Relaxed structures from a DFT study of these cases:
- Ag on Ta's site in Ta (Im-3m)
- dissolved Ag in Ta (Im-3m)
- interstitial Ag in Ta (Im-3m)
- Ag migration by the interstitial mechanism in Ta (Im-3m)
- Ag migration by the vacancy mechanism in Ta (Im-3m)

They can include metastable forms and reference structures, such as a clean host or a free molecule. Learned potentials proposed many of the starting structures, and made any amorphous part.

The perfect supercell (Ta108), relaxed in r2SCAN:
108
Lattice="9.9161 -9.9161 0 9.9161 0 -9.9161 9.9161 0 9.9161" pbc="T T T"
Ta 18.173 -8.265 -8.263
Ta 14.868 -4.958 -8.263
Ta 11.563 -1.654 -8.263
Ta 16.521 -6.612 -6.61
Ta 19.826 -6.611 -6.61
Ta 13.215 -3.306 -6.61
Ta 16.521 -3.306 -6.61
Ta 9.91 -0.001 -6.611
Ta 13.216 -0.001 -6.61
Ta 14.868 -8.264 -4.957
Ta 18.174 -8.264 -4.958
Ta 21.479 -8.264 -4.958
Ta 11.562 -4.959 -4.958
Ta 14.868 -4.959 -4.958
Ta 18.174 -4.959 -4.958
Ta 8.257 -1.654 -4.958
Ta 11.563 -1.653 -4.958
Ta 14.868 -1.654 -4.958
Ta 13.215 -6.612 -3.305
Ta 16.521 -6.612 -3.305
Ta 19.827 -6.612 -3.305
Ta 23.132 -6.611 -3.305
Ta 9.91 -3.307 -3.306
Ta 13.216 -3.307 -3.305
Ta 16.521 -3.306 -3.305
Ta 19.827 -3.306 -3.306
Ta 6.605 -0.001 -3.305
Ta 9.91 0 -3.305
Ta 13.216 -0.001 -3.305
Ta 16.521 -0.001 -3.306
Ta 11.563 -8.264 -1.653
Ta 14.868 -8.264 -1.652
Ta 18.174 -8.264 -1.652
Ta 21.48 -8.264 -1.653
Ta 24.785 -8.264 -1.652
Ta 8.257 -4.959 -1.652
Ta 11.562 -4.959 -1.652
Ta 14.868 -4.96 -1.653
Ta 18.174 -4.959 -1.653
Ta 21.479 -4.959 -1.652
Ta 4.952 -1.653 -1.652
Ta 8.258 -1.654 -1.652
Ta 11.562 -1.654 -1.652
Ta 14.868 -1.653 -1.653
Ta 18.174 -1.654 -1.653
Ta 9.91 -6.612 0
Ta 13.215 -6.612 0
Ta 16.521 -6.611 0.001
Ta 19.827 -6.612 0
Ta 23.132 -6.612 0.001
Ta 26.437 -6.611 0.001
Ta 6.604 -3.306 0
Ta 9.91 -3.306 0.001
Ta 13.216 -3.306 0
Ta 16.521 -3.306 0
Ta 19.827 -3.306 0.001
Ta 23.132 -3.306 0
Ta 3.299 0 0.001
Ta 6.605 -0.001 0.001
Ta 9.911 -0.001 0
Ta 13.215 -0.001 0
Ta 16.521 -0.001 0
Ta 19.827 -0.001 0
Ta 11.562 -8.264 1.653
Ta 14.868 -8.264 1.653
Ta 18.174 -8.264 1.653
Ta 21.479 -8.264 1.653
Ta 24.785 -8.265 1.653
Ta 8.257 -4.959 1.653
Ta 11.563 -4.959 1.652
Ta 14.868 -4.959 1.653
Ta 18.174 -4.959 1.653
Ta 21.48 -4.959 1.653
Ta 4.952 -1.653 1.654
Ta 8.257 -1.653 1.653
Ta 11.563 -1.654 1.653
Ta 14.868 -1.654 1.653
Ta 18.173 -1.654 1.653
Ta 13.216 -6.612 3.305
Ta 16.521 -6.612 3.305
Ta 19.826 -6.611 3.306
Ta 23.132 -6.611 3.306
Ta 9.911 -3.306 3.306
Ta 13.215 -3.306 3.306
Ta 16.521 -3.306 3.305
Ta 19.826 -3.306 3.306
Ta 6.605 0 3.306
Ta 9.911 -0.001 3.305
Ta 13.216 -0.001 3.305
Ta 16.521 -0.001 3.306
Ta 14.868 -8.264 4.959
Ta 18.174 -8.264 4.958
Ta 21.479 -8.264 4.958
Ta 11.563 -4.959 4.958
Ta 14.869 -4.959 4.958
Ta 18.173 -4.959 4.958
Ta 8.258 -1.654 4.959
Ta 11.563 -1.653 4.958
Ta 14.869 -1.654 4.958
Ta 16.521 -6.612 6.611
Ta 19.826 -6.612 6.611
Ta 13.216 -3.306 6.611
Ta 16.521 -3.306 6.612
Ta 9.91 0 6.611
Ta 13.216 -0.001 6.611
Ta 18.173 -8.265 8.264
Ta 14.868 -4.96 8.264
Ta 11.563 -1.654 8.263
